Relaxed structures from a DFT study of these cases:
- tricarbonyl(2,3-dimethylbutadiene)ruthenium adsorbed on a full inhibitor layer of aniline (bound by aniline → C6H6N* + ½ H2; 4.5 per nm²) on bare TiN(100)
- the reaction Ru(dmbd)(CO)3 → Ru(dmbd)(CO)2* + CO* (Ru(dmbd)(CO)3 = tricarbonyl(2,3-dimethylbutadiene)ruthenium) at a full inhibitor layer of aniline (bound by aniline → C6H6N* + ½ H2; 4.5 per nm²) on bare TiN(100)
- the reaction [C6H6N]* + Ru(dmbd)(CO)3 → [C6H6N]Ru(dmbd)(CO)2* + CO (Ru(dmbd)(CO)3 = tricarbonyl(2,3-dimethylbutadiene)ruthenium) at a full inhibitor layer of aniline (bound by aniline → C6H6N* + ½ H2; 4.5 per nm²) on bare TiN(100)
- the reaction Ru(dmbd)(CO)3 → Ru(CO)3* + dmbd* (Ru(dmbd)(CO)3 = tricarbonyl(2,3-dimethylbutadiene)ruthenium) at a full inhibitor layer of aniline (bound by aniline → C6H6N* + ½ H2; 4.5 per nm²) on bare TiN(100)
- tricarbonyl(2,3-dimethylbutadiene)ruthenium adsorbed on a full inhibitor layer of aniline (bound by aniline → C6H6N* + ½ H2; 4.5 per nm²), less one molecule per cell, on bare TiN(100)
- the reaction Ru(dmbd)(CO)3 → Ru(dmbd)(CO)2* + CO* (Ru(dmbd)(CO)3 = tricarbonyl(2,3-dimethylbutadiene)ruthenium) at a full inhibitor layer of aniline (bound by aniline → C6H6N* + ½ H2; 4.5 per nm²), less one molecule per cell, on bare TiN(100)
- the reaction [C6H6N]* + Ru(dmbd)(CO)3 → [C6H6N]Ru(dmbd)(CO)2* + CO (Ru(dmbd)(CO)3 = tricarbonyl(2,3-dimethylbutadiene)ruthenium) at a full inhibitor layer of aniline (bound by aniline → C6H6N* + ½ H2; 4.5 per nm²), less one molecule per cell, on bare TiN(100)

They can include metastable forms and reference structures, such as a clean host or a free molecule. Learned potentials proposed many of the starting structures, and made any amorphous part.

A slab (C51H52N87O3RuTi80), relaxed in r2SCAN+rVV10 with the first 80 atoms held:
274
Lattice="13.3585 0 0 0 13.3585 0 0 0 30" pbc="T T F"
N 0 0 6
N 6.679 0 6
Ti 4.676 0.668 6
Ti 11.355 0.668 6
N 2.672 1.336 6
N 9.351 1.336 6
Ti 0.668 2.004 6
Ti 7.347 2.004 6
N 5.343 2.672 6
N 12.023 2.672 6
Ti 3.34 3.34 6
Ti 10.019 3.34 6
N 1.336 4.008 6
N 8.015 4.008 6
Ti 6.011 4.676 6
Ti 12.691 4.676 6
N 4.008 5.343 6
N 10.687 5.343 6
Ti 2.004 6.011 6
Ti 8.683 6.011 6
N 0 6.679 6
N 6.679 6.679 6
Ti 4.676 7.347 6
Ti 11.355 7.347 6
N 2.672 8.015 6
N 9.351 8.015 6
Ti 0.668 8.683 6
Ti 7.347 8.683 6
N 5.343 9.351 6
N 12.023 9.351 6
Ti 3.34 10.019 6
Ti 10.019 10.019 6
N 1.336 10.687 6
N 8.015 10.687 6
Ti 6.011 11.355 6
Ti 12.691 11.355 6
N 4.008 12.023 6
N 10.687 12.023 6
Ti 2.004 12.691 6
Ti 8.683 12.691 6
Ti 0 0 8.112
Ti 6.679 0 8.112
N 4.676 0.668 8.112
N 11.355 0.668 8.112
Ti 2.672 1.336 8.112
Ti 9.351 1.336 8.112
N 0.668 2.004 8.112
N 7.347 2.004 8.112
Ti 5.343 2.672 8.112
Ti 12.023 2.672 8.112
N 3.34 3.34 8.112
N 10.019 3.34 8.112
Ti 1.336 4.008 8.112
Ti 8.015 4.008 8.112
N 6.011 4.676 8.112
N 12.691 4.676 8.112
Ti 4.008 5.343 8.112
Ti 10.687 5.343 8.112
N 2.004 6.011 8.112
N 8.683 6.011 8.112
Ti 0 6.679 8.112
Ti 6.679 6.679 8.112
N 4.676 7.347 8.112
N 11.355 7.347 8.112
Ti 2.672 8.015 8.112
Ti 9.351 8.015 8.112
N 0.668 8.683 8.112
N 7.347 8.683 8.112
Ti 5.343 9.351 8.112
Ti 12.023 9.351 8.112
N 3.34 10.019 8.112
N 10.019 10.019 8.112
Ti 1.336 10.687 8.112
Ti 8.015 10.687 8.112
N 6.011 11.355 8.112
N 12.691 11.355 8.112
Ti 4.008 12.023 8.112
Ti 10.687 12.023 8.112
N 2.004 12.691 8.112
N 8.683 12.691 8.112
N 0 0.004 10.239
Ti 11.352 0.648 10.236
Ti 4.697 0.656 10.216
N 2.676 1.329 10.237
N 9.353 1.333 10.238
Ti 0.678 2.032 10.223
Ti 7.354 2.004 10.239
N 5.341 2.679 10.242
N 12.018 2.676 10.244
Ti 3.315 3.352 10.221
Ti 9.997 3.356 10.223
Ti 6.057 4.688 10.23
Ti 12.73 4.687 10.229
N 4.008 5.343 10.248
N 10.688 5.346 10.249
Ti 1.957 5.999 10.221
Ti 8.641 5.998 10.22
Ti 4.7 7.331 10.217
Ti 11.381 7.334 10.224
N 2.677 8.005 10.23
N 9.359 8.012 10.24
Ti 0.669 8.683 10.23
Ti 7.35 8.679 10.224
N 5.338 9.357 10.238
N 12.014 9.351 10.247
Ti 3.309 10.032 10.219
Ti 9.996 10.05 10.231
Ti 12.721 11.338 10.239
Ti 6.05 11.37 10.231
N 4.012 12.021 10.242
N 10.687 12.023 10.244
Ti 1.985 12.671 10.225
Ti 8.646 12.681 10.225
N 6.676 0.009 10.26
N 1.338 4.007 10.256
N 8.019 4 10.26
N 6.678 6.685 10.257
N 13.355 6.685 10.261
N 1.335 10.68 10.26
N 8.015 10.681 10.254
Ti 2.666 1.348 12.225
Ti 9.353 1.346 12.225
Ti 5.349 2.667 12.225
Ti 12.039 2.663 12.234
Ti 4.002 5.346 12.234
Ti 10.681 5.344 12.237
Ti 2.662 8.014 12.215
Ti 9.349 8.022 12.223
Ti 5.346 9.343 12.218
Ti 12.035 9.357 12.243
Ti 3.988 12.028 12.236
Ti 0.004 13.34 12.231
N 4.64 0.671 12.312
N 3.362 3.331 12.337
N 10.043 3.328 12.342
N 6.004 4.682 12.344
N 2.017 6.02 12.318
N 8.697 6.015 12.322
N 4.647 7.346 12.319
N 11.329 7.347 12.337
N 0.673 8.678 12.319
N 7.351 8.685 12.314
N 3.359 10.008 12.331
N 10.032 10.01 12.338
N 6.001 11.359 12.341
Ti 10.675 12.034 12.282
N 8.677 12.703 12.304
N 11.359 0.679 12.355
N 0.669 1.994 12.355
N 7.347 2.01 12.353
N 12.684 4.679 12.353
N 12.692 11.354 12.379
N 2.006 12.695 12.355
Ti 1.369 3.997 12.529
Ti 8.048 4.004 12.54
Ti 6.656 6.678 12.504
Ti 13.326 6.669 12.522
Ti 1.376 10.658 12.549
Ti 8.032 10.673 12.518
Ti 6.643 13.344 12.519
H 3.041 8.272 14.335
N 6.487 0.163 14.495
H 2.771 1.736 14.497
N 1.478 4.102 14.494
N 8.141 4.131 14.511
N 6.634 6.945 14.471
N 13.33 6.853 14.501
H 9.557 8.454 14.476
N 1.505 10.546 14.529
N 8.061 10.701 14.483
O 10.441 12.313 14.503
H 5.292 4.64 14.644
H 5.251 11.144 14.617
H 11.904 1.549 14.746
H 8.995 1.581 14.655
H 11.536 4.844 14.659
H 7.149 7.788 14.718
H 6.922 1.041 14.774
H 1.094 5.005 14.775
H 7.89 5.088 14.756
H 0.612 7.6 14.763
H 7.637 11.578 14.783
H 0.121 13.203 14.753
H 0.98 11.312 14.939
C 2.69 8.55 15.326
C 2.563 2.159 15.478
H 12.874 2.814 15.531
C 9.205 8.782 15.453
C 1.987 9.753 15.538
C 8.757 2.048 15.61
C 1.912 3.4 15.584
C 8.312 3.382 15.642
C 5.378 5.182 15.58
C 11.763 5.342 15.6
C 6.068 6.409 15.602
C 12.7 6.388 15.63
C 8.478 9.983 15.57
C 5.276 11.687 15.556
C 10.894 12.344 15.569
C 5.887 12.956 15.599
C 12.206 1.97 15.712
C 0.218 13.195 15.84
O 12.223 9.503 16.031
H 11.314 2.338 16.206
H 3.554 6.782 16.156
H 1.208 12.898 16.167
H 10.131 7.123 16.422
C 3.055 7.716 16.374
H 3.455 0.491 16.465
C 12.907 0.92 16.507
C 2.968 1.449 16.595
C 9.573 8.038 16.561
C 12.217 10.492 16.605
H 9.176 0.262 16.703
H 4.428 3.643 16.714
H 10.446 4.093 16.72
H 4.428 10.069 16.659
C 4.827 11.073 16.715
C 5.927 0.253 16.848
C 8.893 1.303 16.772
C 4.91 4.61 16.753
C 11.175 4.885 16.771
C 6.217 7.056 16.846
H 6.322 1.26 16.899
C 1.689 3.891 16.891
C 8.056 3.932 16.92
C 13.019 6.929 16.894
H 0.387 7.726 16.944
H 6.722 8.015 16.881
C 1.776 10.103 16.89
C 8.188 10.421 16.883
H 1.187 4.846 17.009
H 7.748 4.969 16.987
H 7.641 11.349 17.015
H 1.283 11.038 17.108
Ru 11.993 12.346 17.074
C 2.787 8.068 17.691
C 9.249 8.472 17.841
C 12.887 0.846 17.928
C 2.749 1.954 17.871
C 2.159 9.285 17.936
C 4.924 11.712 17.947
C 8.636 1.862 18.016
C 2.102 3.181 18.003
C 5.083 5.251 17.976
C 11.492 5.436 18.005
C 5.737 6.48 18.009
C 8.562 9.675 17.988
C 5.469 12.992 17.998
C 8.219 3.191 18.074
C 12.429 6.466 18.054
H 1.152 12.758 18.159
H 11.291 2.262 18.307
H 3.068 7.405 18.498
C 10.698 12.204 18.494
C 0.164 13.044 18.502
H 3.071 1.395 18.741
H 9.537 7.883 18.702
C 12.189 1.861 18.776
H 4.581 11.215 18.847
H 5.536 0.164 18.942
H 8.732 1.266 18.915
H 4.718 4.79 18.886
H 11.014 5.068 18.905
H 5.873 7.003 18.949
H 12.87 2.698 18.954
H 1.922 3.598 18.989
H 8.007 3.657 19.031
H 12.702 6.918 19.002
H 1.956 9.604 18.953
H 8.307 10.039 18.976
O 9.98 12.206 19.384
H 0.018 12.905 19.568
H 11.918 1.433 19.742

A slab (C51H52N87O3RuTi80), relaxed in r2SCAN+rVV10 with the first 80 atoms held:
274
Lattice="13.3585 0 0 0 13.3585 0 0 0 30" pbc="T T F"
N 0 0 6
N 6.679 0 6
Ti 4.676 0.668 6
Ti 11.355 0.668 6
N 2.672 1.336 6
N 9.351 1.336 6
Ti 0.668 2.004 6
Ti 7.347 2.004 6
N 5.343 2.672 6
N 12.023 2.672 6
Ti 3.34 3.34 6
Ti 10.019 3.34 6
N 1.336 4.008 6
N 8.015 4.008 6
Ti 6.011 4.676 6
Ti 12.691 4.676 6
N 4.008 5.343 6
N 10.687 5.343 6
Ti 2.004 6.011 6
Ti 8.683 6.011 6
N 0 6.679 6
N 6.679 6.679 6
Ti 4.676 7.347 6
Ti 11.355 7.347 6
N 2.672 8.015 6
N 9.351 8.015 6
Ti 0.668 8.683 6
Ti 7.347 8.683 6
N 5.343 9.351 6
N 12.023 9.351 6
Ti 3.34 10.019 6
Ti 10.019 10.019 6
N 1.336 10.687 6
N 8.015 10.687 6
Ti 6.011 11.355 6
Ti 12.691 11.355 6
N 4.008 12.023 6
N 10.687 12.023 6
Ti 2.004 12.691 6
Ti 8.683 12.691 6
Ti 0 0 8.112
Ti 6.679 0 8.112
N 4.676 0.668 8.112
N 11.355 0.668 8.112
Ti 2.672 1.336 8.112
Ti 9.351 1.336 8.112
N 0.668 2.004 8.112
N 7.347 2.004 8.112
Ti 5.343 2.672 8.112
Ti 12.023 2.672 8.112
N 3.34 3.34 8.112
N 10.019 3.34 8.112
Ti 1.336 4.008 8.112
Ti 8.015 4.008 8.112
N 6.011 4.676 8.112
N 12.691 4.676 8.112
Ti 4.008 5.343 8.112
Ti 10.687 5.343 8.112
N 2.004 6.011 8.112
N 8.683 6.011 8.112
Ti 0 6.679 8.112
Ti 6.679 6.679 8.112
N 4.676 7.347 8.112
N 11.355 7.347 8.112
Ti 2.672 8.015 8.112
Ti 9.351 8.015 8.112
N 0.668 8.683 8.112
N 7.347 8.683 8.112
Ti 5.343 9.351 8.112
Ti 12.023 9.351 8.112
N 3.34 10.019 8.112
N 10.019 10.019 8.112
Ti 1.336 10.687 8.112
Ti 8.015 10.687 8.112
N 6.011 11.355 8.112
N 12.691 11.355 8.112
Ti 4.008 12.023 8.112
Ti 10.687 12.023 8.112
N 2.004 12.691 8.112
N 8.683 12.691 8.112
N -0.001 0.006 10.228
Ti 4.701 0.654 10.217
N 2.675 1.333 10.25
N 9.36 1.328 10.248
Ti 7.35 2.007 10.241
N 5.339 2.681 10.245
Ti 10.007 3.346 10.229
Ti 3.31 3.355 10.222
Ti 6.053 4.688 10.229
Ti 12.73 4.673 10.239
N 4.006 5.344 10.247
N 10.686 5.338 10.247
Ti 1.956 6.002 10.216
Ti 8.637 5.995 10.212
Ti 4.696 7.332 10.213
Ti 11.376 7.321 10.207
N 2.676 8.008 10.228
N 9.355 8.011 10.231
Ti 0.666 8.678 10.214
Ti 7.345 8.686 10.217
N 5.335 9.361 10.236
N 12.013 9.354 10.236
Ti 3.31 10.037 10.222
Ti 9.992 10.049 10.215
Ti 6.058 11.373 10.231
N 4.01 12.024 10.244
Ti 8.651 12.684 10.233
N 6.68 0.01 10.264
Ti 11.382 0.646 10.263
Ti 0.659 2.008 10.263
N 12.018 2.67 10.263
N 1.336 4.003 10.256
N 8.019 3.999 10.256
N 6.675 6.688 10.254
N 13.351 6.679 10.254
N 1.336 10.682 10.261
N 8.017 10.685 10.252
Ti 12.732 11.367 10.257
N 10.69 12.024 10.256
Ti 1.963 12.686 10.253
Ti 9.353 1.339 12.235
Ti 2.684 1.363 12.237
Ti 5.355 2.675 12.229
Ti 4.001 5.349 12.234
Ti 10.678 5.342 12.235
Ti 2.664 8.012 12.21
Ti 9.348 8.018 12.206
Ti 5.342 9.348 12.216
Ti 12.024 9.345 12.218
Ti 3.987 12.025 12.24
N 4.648 0.675 12.319
Ti 12.026 2.66 12.305
N 3.361 3.338 12.349
N 10.03 3.328 12.325
N 6 4.691 12.345
N 2.012 6.03 12.304
N 8.692 6.028 12.296
N 4.641 7.349 12.316
N 11.316 7.344 12.316
N 0.665 8.662 12.281
N 7.352 8.694 12.294
N 10.027 9.999 12.316
N 12.682 11.314 12.348
N 6.006 11.358 12.34
Ti 10.685 12.006 12.298
N 2.048 12.679 12.343
N 8.686 12.699 12.329
N 11.343 0.659 12.368
N 0.681 2.034 12.351
N 7.348 2.018 12.365
N 12.678 4.688 12.358
N 3.35 10.009 12.352
Ti 0.038 13.336 12.361
Ti 1.36 4.008 12.545
Ti 8.048 4.026 12.524
Ti 6.652 6.699 12.485
Ti 13.318 6.684 12.504
Ti 1.352 10.635 12.532
Ti 8.035 10.67 12.519
Ti 6.644 13.347 12.53
N 6.659 7.083 14.438
H 2.986 8.285 14.382
C 0.56 13.322 14.434
N 6.495 0.142 14.515
N 1.458 4.214 14.498
N 8.214 4.313 14.472
N 13.263 6.96 14.472
H 9.559 8.45 14.498
N 1.282 10.428 14.509
N 8.072 10.701 14.485
O 10.768 11.789 14.544
H 7.131 7.961 14.636
H 5.184 11.157 14.589
H 8.879 1.744 14.651
H 2.735 1.874 14.67
O 11.8 2.414 14.681
H 11.8 4.744 14.685
H 5.41 4.751 14.707
H 1.063 5.129 14.716
H 8.027 5.292 14.679
H 0.458 7.781 14.705
H 6.943 1.007 14.811
H 7.647 11.581 14.773
H 0.601 11.074 14.892
C 2.61 8.556 15.366
C 11.417 12.315 15.36
O 1.13 13.222 15.445
C 11.93 1.566 15.464
C 9.251 8.814 15.476
C 1.8 9.694 15.543
C 5.217 11.685 15.537
C 8.715 2.239 15.607
C 2.603 2.394 15.617
C 1.937 3.63 15.637
C 8.389 3.604 15.624
C 5.486 5.326 15.624
C 11.912 5.291 15.612
C 12.657 6.482 15.612
C 6.125 6.578 15.597
C 8.523 10.016 15.579
C 5.87 12.932 15.605
H 3.582 6.871 16.248
C 3.007 7.768 16.435
Ru 12.316 0.07 16.534
H 10.147 7.149 16.468
C 9.62 8.085 16.594
H 4.276 10.09 16.599
H 9.017 0.447 16.705
H 3.57 0.846 16.714
C 4.724 11.07 16.679
C 8.819 1.508 16.774
C 3.083 1.809 16.775
H 4.621 3.794 16.822
H 10.883 3.821 16.775
C 5.063 4.779 16.822
C 11.427 4.756 16.797
C 12.833 7.142 16.844
C 6.258 7.281 16.811
H 6.72 8.262 16.803
C 5.923 0.201 16.869
H 6.358 1.189 16.945
C 8.236 4.214 16.888
C 1.781 4.254 16.896
H 1.266 5.207 16.947
H 8.018 5.274 16.935
H 0.023 8.074 16.862
C 1.502 10.047 16.877
C 8.254 10.485 16.885
H 0.904 10.938 17.04
H 7.695 11.409 17.003
C 2.683 8.128 17.737
C 9.319 8.552 17.87
C 1.951 9.292 17.945
C 4.833 11.681 17.924
H 10.108 12.407 17.868
C 8.621 2.114 18.011
C 2.947 2.452 18.002
C 2.284 3.678 18.047
C 11.635 5.403 18.011
C 5.227 5.468 18.02
C 12.338 6.606 18.02
C 5.821 6.727 18.001
C 8.647 9.764 18.001
C 5.43 12.937 18.003
H 0.599 1.915 18.081
C 8.341 3.478 18.052
C 10.936 13.08 18.072
C 13.074 1.304 18.201
H 11.509 10.413 18.24
H 1.994 13.057 18.158
H 10.632 0.653 18.535
H 12.185 1.85 18.5
C 12.152 12.436 18.535
H 3.007 7.512 18.566
C 13.266 13.309 18.618
H 9.609 7.975 18.74
H 4.457 11.184 18.809
H 8.654 1.53 18.923
H 3.339 1.996 18.904
H 11.251 4.975 18.929
H 5.946 7.289 18.921
C 12.13 10.99 18.927
H 5.505 0.091 18.957
H 8.19 3.976 19.003
H 2.153 4.193 18.993
H 4.897 5.022 18.951
H 12.504 7.136 18.952
H 1.713 9.596 18.959
H 8.408 10.151 18.987
H 13.113 10.53 18.964
C 1.29 12.842 18.963
H 1.339 11.781 19.189
H 1.638 0.039 19.838
H 11.677 10.896 19.92

A slab (C51H52N87O3RuTi80), relaxed in r2SCAN+rVV10 with the first 80 atoms held:
274
Lattice="13.3585 0 0 0 13.3585 0 0 0 30" pbc="T T F"
N 0 0 6
N 6.679 0 6
Ti 4.676 0.668 6
Ti 11.355 0.668 6
N 2.672 1.336 6
N 9.351 1.336 6
Ti 0.668 2.004 6
Ti 7.347 2.004 6
N 5.343 2.672 6
N 12.023 2.672 6
Ti 3.34 3.34 6
Ti 10.019 3.34 6
N 1.336 4.008 6
N 8.015 4.008 6
Ti 6.011 4.676 6
Ti 12.691 4.676 6
N 4.008 5.343 6
N 10.687 5.343 6
Ti 2.004 6.011 6
Ti 8.683 6.011 6
N 0 6.679 6
N 6.679 6.679 6
Ti 4.676 7.347 6
Ti 11.355 7.347 6
N 2.672 8.015 6
N 9.351 8.015 6
Ti 0.668 8.683 6
Ti 7.347 8.683 6
N 5.343 9.351 6
N 12.023 9.351 6
Ti 3.34 10.019 6
Ti 10.019 10.019 6
N 1.336 10.687 6
N 8.015 10.687 6
Ti 6.011 11.355 6
Ti 12.691 11.355 6
N 4.008 12.023 6
N 10.687 12.023 6
Ti 2.004 12.691 6
Ti 8.683 12.691 6
Ti 0 0 8.112
Ti 6.679 0 8.112
N 4.676 0.668 8.112
N 11.355 0.668 8.112
Ti 2.672 1.336 8.112
Ti 9.351 1.336 8.112
N 0.668 2.004 8.112
N 7.347 2.004 8.112
Ti 5.343 2.672 8.112
Ti 12.023 2.672 8.112
N 3.34 3.34 8.112
N 10.019 3.34 8.112
Ti 1.336 4.008 8.112
Ti 8.015 4.008 8.112
N 6.011 4.676 8.112
N 12.691 4.676 8.112
Ti 4.008 5.343 8.112
Ti 10.687 5.343 8.112
N 2.004 6.011 8.112
N 8.683 6.011 8.112
Ti 0 6.679 8.112
Ti 6.679 6.679 8.112
N 4.676 7.347 8.112
N 11.355 7.347 8.112
Ti 2.672 8.015 8.112
Ti 9.351 8.015 8.112
N 0.668 8.683 8.112
N 7.347 8.683 8.112
Ti 5.343 9.351 8.112
Ti 12.023 9.351 8.112
N 3.34 10.019 8.112
N 10.019 10.019 8.112
Ti 1.336 10.687 8.112
Ti 8.015 10.687 8.112
N 6.011 11.355 8.112
N 12.691 11.355 8.112
Ti 4.008 12.023 8.112
Ti 10.687 12.023 8.112
N 2.004 12.691 8.112
N 8.683 12.691 8.112
Ti 4.699 0.674 10.234
Ti 11.365 0.66 10.228
N 2.678 1.337 10.247
N 9.348 1.331 10.241
Ti 0.67 2.018 10.215
N 12.019 2.671 10.243
Ti 10.002 3.346 10.224
Ti 12.719 4.669 10.237
N 10.685 5.338 10.239
Ti 1.965 6.007 10.24
Ti 8.639 5.999 10.22
Ti 4.709 7.321 10.208
Ti 11.394 7.322 10.218
N 2.679 8.008 10.232
N 9.362 8.006 10.237
Ti 0.668 8.675 10.216
Ti 7.349 8.685 10.215
N 12.012 9.347 10.232
N 5.335 9.362 10.233
Ti 3.3 10.032 10.223
Ti 9.98 10.036 10.221
Ti 12.732 11.338 10.227
Ti 6.056 11.375 10.229
N 4.011 12.026 10.246
N 10.685 12.02 10.243
Ti 1.979 12.677 10.226
Ti 8.641 12.686 10.221
N 13.355 13.356 10.237
N 6.674 0.012 10.269
Ti 7.334 2.013 10.262
N 5.34 2.685 10.266
Ti 3.343 3.364 10.257
N 1.345 4.007 10.259
N 8.017 4 10.268
Ti 6.041 4.685 10.255
N 4.009 5.349 10.256
N 0.001 6.673 10.254
N 6.682 6.682 10.266
N 1.335 10.678 10.255
N 8.014 10.687 10.253
Ti 2.646 1.345 12.246
Ti 9.356 1.345 12.235
Ti 10.699 5.322 12.223
Ti 2.654 8.018 12.215
Ti 9.361 8.013 12.216
Ti 12.036 9.344 12.216
Ti 5.339 9.352 12.204
Ti 3.977 12.029 12.235
Ti 10.681 12.019 12.229
N 11.338 0.648 12.319
N 4.63 0.666 12.32
N 0.665 1.985 12.256
Ti 12.049 2.633 12.276
Ti 5.33 2.685 12.325
N 10.048 3.316 12.319
N 12.681 4.66 12.35
Ti 4.019 5.391 12.296
N 8.703 6.021 12.315
N 11.353 7.345 12.326
N 4.675 7.386 12.264
N 0.666 8.665 12.279
N 7.355 8.694 12.26
N 10.02 10.006 12.339
N 2.006 12.681 12.333
N 8.699 12.695 12.33
Ti 13.352 13.315 12.278
N 7.35 2.018 12.356
N 3.338 3.347 12.363
Ti 1.368 4.028 12.395
N 6.021 4.717 12.392
N 1.999 6.027 12.367
N 3.346 10.011 12.368
N 12.674 11.336 12.363
N 6.003 11.352 12.366
Ti 8.049 4.024 12.533
Ti 13.323 6.666 12.54
Ti 1.351 10.644 12.517
Ti 8.045 10.675 12.534
Ti 6.637 13.335 12.524
Ti 6.688 6.7 12.573
H 8.633 1.506 14.394
H 7.125 8.208 14.405
N 6.476 0.204 14.479
N 8.373 4.155 14.5
O 4.041 6.111 14.494
H 10.613 6.245 14.466
N 13.28 6.761 14.532
N 6.812 7.24 14.496
H 10.65 10.344 14.527
N 1.193 10.512 14.5
N 7.99 10.657 14.517
O 5.127 2.746 14.624
H 3.019 8.515 14.612
H 6.904 1.095 14.704
N 1.293 3.857 14.686
H 4.913 11.371 14.698
H 8.297 5.116 14.822
H 7.043 10.881 14.818
H 0.423 11.112 14.772
C 12.653 2.464 14.911
C 0.699 2.629 14.879
H 0.617 4.609 14.851
H 0.848 6.991 14.893
C 12.924 0.049 15.028
H 11.05 1.074 15.04
C 12.118 1.189 14.991
C 1.502 1.474 14.974
H 2.577 1.583 15.045
H 12.004 3.338 14.97
C 0.952 0.213 15.064
H 12.448 12.445 15.166
H 1.617 12.722 15.158
C 8.917 1.947 15.346
C 4.216 3.064 15.301
C 3.616 5.387 15.316
C 10.972 6.756 15.355
C 8.804 3.338 15.512
C 12.341 7.038 15.508
C 10.234 10.66 15.476
C 2.632 8.853 15.572
C 1.716 9.923 15.623
C 8.838 10.807 15.593
C 5.086 11.921 15.622
C 5.859 13.099 15.603
H 6.361 4.886 15.747
C 6.587 7.024 15.843
H 9.297 0.032 16.215
Ru 2.917 3.993 16.235
H 8.994 6.92 16.155
C 10.046 7.107 16.327
H 6.739 9.117 16.309
C 9.268 1.101 16.388
C 6.395 5.751 16.397
H 12.124 10.643 16.46
C 11.064 10.834 16.572
H 3.83 7.453 16.668
C 12.729 7.623 16.732
C 6.61 8.125 16.725
C 3.106 8.255 16.732
C 6.029 0.421 16.835
H 6.595 1.346 16.841
C 9.132 3.84 16.794
H 4.072 10.468 16.81
C 4.613 11.4 16.82
H 0.419 7.84 16.894
C 1.35 10.384 16.909
C 8.332 11.116 16.874
H 9.071 4.904 16.972
H 0.692 11.244 16.986
H 7.263 11.228 17.007
H 0.757 5.688 17.296
H 12.653 3.875 17.367
C 10.447 7.698 17.517
C 9.579 1.616 17.637
H 13.208 2.206 17.584
C 1.61 5.114 17.639
C 11.804 7.934 17.713
C 9.514 2.998 17.822
C 6.305 5.592 17.773
C 10.554 11.179 17.817
C 13.311 3.227 17.947
C 1.359 3.739 17.948
H 3.236 0.911 18.04
H 1.474 0.992 17.969
C 2.693 8.697 17.986
C 9.175 11.306 17.956
C 4.861 12.039 18.028
C 5.558 13.247 18.019
C 6.493 7.96 18.091
C 1.818 9.777 18.06
C 2.473 2.904 18.177
H 4.627 2.943 18.196
C 3.756 3.591 18.151
H 6.21 4.593 18.176
H 2.329 5.69 18.21
H 9.712 7.983 18.259
H 9.858 0.953 18.447
C 2.36 1.433 18.425
C 6.352 6.684 18.633
H 12.151 8.402 18.628
H 3.867 4.498 18.741
H 6.52 8.834 18.733
H 11.214 11.312 18.666
H 9.758 3.43 18.787
H 5.741 0.42 18.947
H 3.07 8.222 18.883
H 8.742 11.561 18.917
H 12.943 3.246 18.979
H 1.503 10.156 19.026
H 4.496 11.611 18.954
H 2.313 1.235 19.502
H 6.284 6.542 19.705
C 0.285 6.457 20.267
O 12.862 5.657 20.405
